Relaxed structures: F-43m InAs(110) on P63/mmc BaAgSb(10-10)

5 cells of InAs(110) on 3 of BaAgSb(10-10), with [1-11] along [1-21-3]; the film is strained by +3.6% and −1.4% in the plane and −1.0% along its normal. The learned potential PET-MAD placed the film on the substrate, for up to three pairs of terminations. DFT then relaxed up to 6 Å on each side of the interface, with the rest of the substrate held and the rest of the film rigid, and the same atoms of each slab alone.

The interface (36 Ag, 55 As, 36 Ba, 55 In and 36 Sb atoms), relaxed in r2SCAN+rVV10:
218
Lattice="4.8441 9.2083 0 -9.6881 9.2083 0 0 0 64" pbc="T T F"
Ag -2.42 6.901 7.597
Ag 2.424 6.901 7.597
Ag -2.42 16.109 7.597
Sb -4.842 6.899 8.659
Sb 0.002 6.899 8.659
Sb -4.842 16.107 8.659
Ba -2.421 4.609 10.148
Ba 2.423 4.609 10.148
Ba -7.262 9.203 10.146
Ba -2.418 9.203 10.146
Ba 2.426 9.203 10.146
Ba -2.421 13.817 10.148
Sb 0.003 2.301 11.399
Sb -4.841 11.509 11.399
Sb 0.003 11.509 11.399
Ag -4.843 6.907 11.461
Ag 0.001 6.907 11.461
Ag -4.843 16.116 11.461
Ag -2.417 2.301 12.882
Sb -7.266 6.906 12.861
Sb -2.422 6.906 12.861
Sb 2.422 6.906 12.861
Ag -7.261 11.51 12.882
Ag -2.417 11.51 12.882
Ba 0 0 14.265
Ba -4.844 4.604 14.265
Ba 0 4.604 14.265
Ba -4.844 9.208 14.265
Ba 0 9.208 14.265
Ba -4.844 13.812 14.265
Sb -2.422 2.302 15.664
Ag -7.266 6.906 15.664
Ag -2.422 6.906 15.664
Ag 2.422 6.906 15.664
Sb -7.266 11.51 15.664
Sb -2.422 11.51 15.664
Ag 0 2.302 17.062
Sb -4.844 6.906 17.062
Sb 0 6.906 17.062
Ag -4.844 11.51 17.062
Ag 0 11.51 17.062
Sb -4.844 16.115 17.062
Ba -2.422 4.604 18.46
Ba 2.422 4.604 18.46
Ba -7.266 9.208 18.46
Ba -2.422 9.208 18.46
Ba 2.422 9.208 18.46
Ba -2.422 13.812 18.46
Sb 0 2.302 19.859
Ag -4.844 6.906 19.859
Ag 0 6.906 19.859
Sb -4.844 11.51 19.859
Sb 0 11.51 19.859
Ag -4.844 16.115 19.859
Ag -2.422 2.302 21.257
Sb -7.266 6.906 21.257
Sb -2.422 6.906 21.257
Sb 2.422 6.906 21.257
Ag -7.266 11.51 21.257
Ag -2.422 11.51 21.257
Ba 0 0 22.656
Ba -4.844 4.604 22.656
Ba 0 4.604 22.656
Ba -4.844 9.208 22.656
Ba 0 9.208 22.656
Ba -4.844 13.812 22.656
Sb -2.422 2.302 24.054
Ag -7.266 6.906 24.054
Ag -2.422 6.906 24.054
Ag 2.422 6.906 24.054
Sb -7.266 11.51 24.054
Sb -2.422 11.51 24.054
Ag 0 2.302 25.452
Sb -4.844 6.906 25.452
Sb 0 6.906 25.452
Ag -4.844 11.51 25.452
Ag 0 11.51 25.452
Sb -4.844 16.115 25.452
Ba -2.422 4.604 26.851
Ba 2.422 4.604 26.851
Ba -7.266 9.208 26.851
Ba -2.422 9.208 26.851
Ba 2.422 9.208 26.851
Ba -2.422 13.812 26.851
Sb 0.069 2.322 28.226
Ag -4.826 6.937 28.238
Ag 0.002 6.9 28.23
Ag -4.85 16.047 28.245
Sb -4.812 11.485 28.294
Sb -0.049 11.519 28.261
Ag -2.389 2.283 29.394
Ag -7.219 11.532 29.619
Sb -2.376 6.936 29.692
Sb 2.381 6.88 29.683
Ag -2.459 11.734 29.724
Sb -2.404 16.09 29.669
Ba -4.77 4.717 30.931
Ba -4.839 18.257 30.874
Ba -0.013 9.241 30.988
Ba 0.011 4.65 31.08
Ba -4.753 9.048 31.138
Ba -4.984 13.917 31.215
Sb 2.476 11.404 32.071
Sb -7.063 11.168 32.379
Sb -2.417 12.12 32.547
Ag 0.093 2.041 33.149
Ag 0.068 11.676 33.319
Ag -4.635 11.157 33.856
As -6.386 7.27 34.464
As -5.466 14.913 34.53
As -2.678 9.01 34.692
In -2.878 14.165 34.723
As 0.168 4.034 34.934
In -6.919 12.722 34.915
As 1.124 10.83 35.399
In -1.129 1.689 35.499
In -4.017 6.914 35.462
In -0.295 8.724 35.719
In -7.07 8.576 36.751
As -5.958 10.994 36.834
In -3.335 10.471 36.922
In -6.072 15.955 36.877
As -2.209 12.852 36.989
As -4.859 18.295 37.027
In -0.443 4.92 37.288
As -3.071 5.327 37.26
As 0.954 7.12 37.275
In 0.336 12.342 37.327
As -6.454 7.326 39.099
As -2.544 9.149 39.136
In -6.606 12.26 39.123
As -5.462 14.646 39.139
In -0.83 1.2 39.2
In -2.843 14.181 39.196
As 0.434 3.49 39.283
In -3.843 6.85 39.279
In 0.093 8.659 39.273
As 1.387 10.929 39.289
In -0.378 4.936 41.335
As -3.008 5.412 41.334
In 3.497 6.778 41.335
As 0.867 7.253 41.334
In -7.16 8.62 41.335
As 4.742 9.095 41.334
In -3.285 10.461 41.335
As -5.915 10.937 41.334
In 0.59 12.303 41.335
As -2.039 12.778 41.334
In -0.863 1.253 43.466
As 0.383 3.57 43.466
In -3.769 6.778 43.466
As -6.399 7.253 43.466
In 0.106 8.62 43.466
As -2.524 9.095 43.466
As 1.351 10.937 43.466
In -6.676 12.303 43.466
In -2.8 14.145 43.466
As -5.43 14.62 43.466
In -0.378 4.936 45.598
As -3.008 5.412 45.597
In 3.497 6.778 45.598
As 0.867 7.253 45.597
In -7.16 8.62 45.598
As 4.742 9.095 45.597
In -3.285 10.461 45.598
As -5.915 10.937 45.597
In 0.59 12.303 45.598
As -2.039 12.778 45.597
In -0.863 1.253 47.729
As 0.383 3.57 47.729
In -3.769 6.778 47.729
As -6.399 7.253 47.729
In 0.106 8.62 47.729
As -2.524 9.095 47.729
As 1.351 10.937 47.729
In -6.676 12.303 47.729
In -2.8 14.145 47.729
As -5.43 14.62 47.729
In -0.378 4.936 49.861
As -3.008 5.412 49.86
In 3.497 6.778 49.861
As 0.867 7.253 49.86
In -7.16 8.62 49.861
As 4.742 9.095 49.86
In -3.285 10.461 49.861
As -5.915 10.937 49.86
In 0.59 12.303 49.861
As -2.039 12.778 49.86
In -0.872 1.273 51.955
As 0.373 3.597 52.013
In -3.778 6.798 51.955
As -6.408 7.28 52.013
In 0.097 8.64 51.955
As -2.533 9.122 52.013
As 1.342 10.964 52.013
In -6.684 12.323 51.955
In -2.809 14.165 51.955
As -5.44 14.647 52.013
As -2.989 5.408 54.088
As 0.886 7.249 54.088
As 4.762 9.091 54.088
As -5.895 10.933 54.088
As -2.02 12.774 54.088
In -0.36 4.942 54.204
In 3.516 6.783 54.204
In -7.141 8.625 54.204
In -3.266 10.467 54.204
In 0.609 12.308 54.204
In -1.067 1.641 55.742
In -3.974 7.166 55.742
In -0.098 9.008 55.742
In -6.88 12.691 55.742
In -3.005 14.533 55.742
As 0.308 3.732 56.476
As -6.473 7.415 56.476
As -2.598 9.257 56.476
As 1.277 11.099 56.476
As -5.504 14.782 56.476

The strained slab of F-43m InAs(110) alone (55 As and 55 In atoms), relaxed in r2SCAN+rVV10:
110
Lattice="4.8441 9.2083 0 -9.6881 9.2083 0 0 0 35.84" pbc="T T F"
As 0.32 3.752 7.028
As -6.463 7.436 7.028
As -2.588 9.277 7.028
As 1.288 11.118 7.028
As -5.493 14.803 7.028
In -1.058 1.666 7.768
In -3.964 7.191 7.768
In -0.09 9.032 7.768
In -6.869 12.716 7.768
In -2.995 14.558 7.768
In -0.35 4.95 9.302
In 3.525 6.792 9.302
In -7.132 8.633 9.303
In -3.257 10.475 9.303
In 0.618 12.316 9.303
As -2.979 5.424 9.421
As 0.896 7.266 9.421
As 4.771 9.108 9.421
As -5.886 10.949 9.421
As -2.01 12.791 9.421
As 0.386 3.612 11.502
As -6.396 7.295 11.502
As -2.521 9.137 11.502
As 1.354 10.979 11.502
As -5.427 14.662 11.502
In -0.86 1.286 11.557
In -3.767 6.811 11.557
In 0.109 8.653 11.557
In -6.673 12.336 11.557
In -2.798 14.178 11.557
In -0.365 4.95 13.658
As -2.995 5.425 13.657
In 3.51 6.792 13.658
As 0.88 7.267 13.657
In -7.147 8.633 13.658
As 4.755 9.108 13.657
In -3.272 10.475 13.658
As -5.902 10.95 13.657
In 0.603 12.316 13.658
As -2.026 12.792 13.657
In -0.85 1.266 15.789
As 0.396 3.583 15.789
In -3.756 6.792 15.789
As -6.386 7.267 15.789
In 0.119 8.633 15.789
As -2.511 9.108 15.789
As 1.364 10.95 15.789
In -6.663 12.316 15.789
In -2.787 14.158 15.789
As -5.417 14.633 15.789
In -0.365 4.95 17.921
As -2.995 5.425 17.92
In 3.51 6.792 17.921
As 0.88 7.267 17.92
In -7.147 8.633 17.921
As 4.755 9.108 17.92
In -3.272 10.475 17.921
As -5.902 10.95 17.92
In 0.603 12.316 17.921
As -2.026 12.792 17.92
In -0.85 1.266 20.052
As 0.396 3.583 20.052
In -3.756 6.792 20.052
As -6.386 7.267 20.052
In 0.119 8.633 20.052
As -2.511 9.108 20.052
As 1.364 10.95 20.052
In -6.663 12.316 20.052
In -2.787 14.158 20.052
As -5.417 14.633 20.052
In -0.365 4.95 22.183
As -2.995 5.425 22.183
In 3.51 6.792 22.183
As 0.88 7.267 22.183
In -7.147 8.633 22.183
As 4.755 9.108 22.183
In -3.272 10.475 22.183
As -5.902 10.95 22.183
In 0.603 12.316 22.183
As -2.026 12.792 22.183
In -0.859 1.286 24.277
As 0.386 3.61 24.335
In -3.765 6.811 24.277
As -6.395 7.294 24.335
In 0.11 8.653 24.277
As -2.52 9.135 24.335
As 1.355 10.977 24.335
In -6.671 12.336 24.277
In -2.796 14.178 24.277
As -5.427 14.66 24.335
As -2.976 5.421 26.41
As 0.9 7.263 26.41
As 4.775 9.105 26.41
As -5.882 10.946 26.41
As -2.007 12.788 26.41
In -0.347 4.955 26.526
In 3.529 6.797 26.526
In -7.128 8.638 26.526
In -3.253 10.48 26.526
In 0.622 12.322 26.526
In -1.054 1.654 28.065
In -3.961 7.179 28.065
In -0.085 9.021 28.065
In -6.867 12.704 28.065
In -2.992 14.546 28.065
As 0.322 3.745 28.799
As -6.46 7.429 28.799
As -2.585 9.271 28.799
As 1.29 11.112 28.799
As -5.491 14.795 28.799
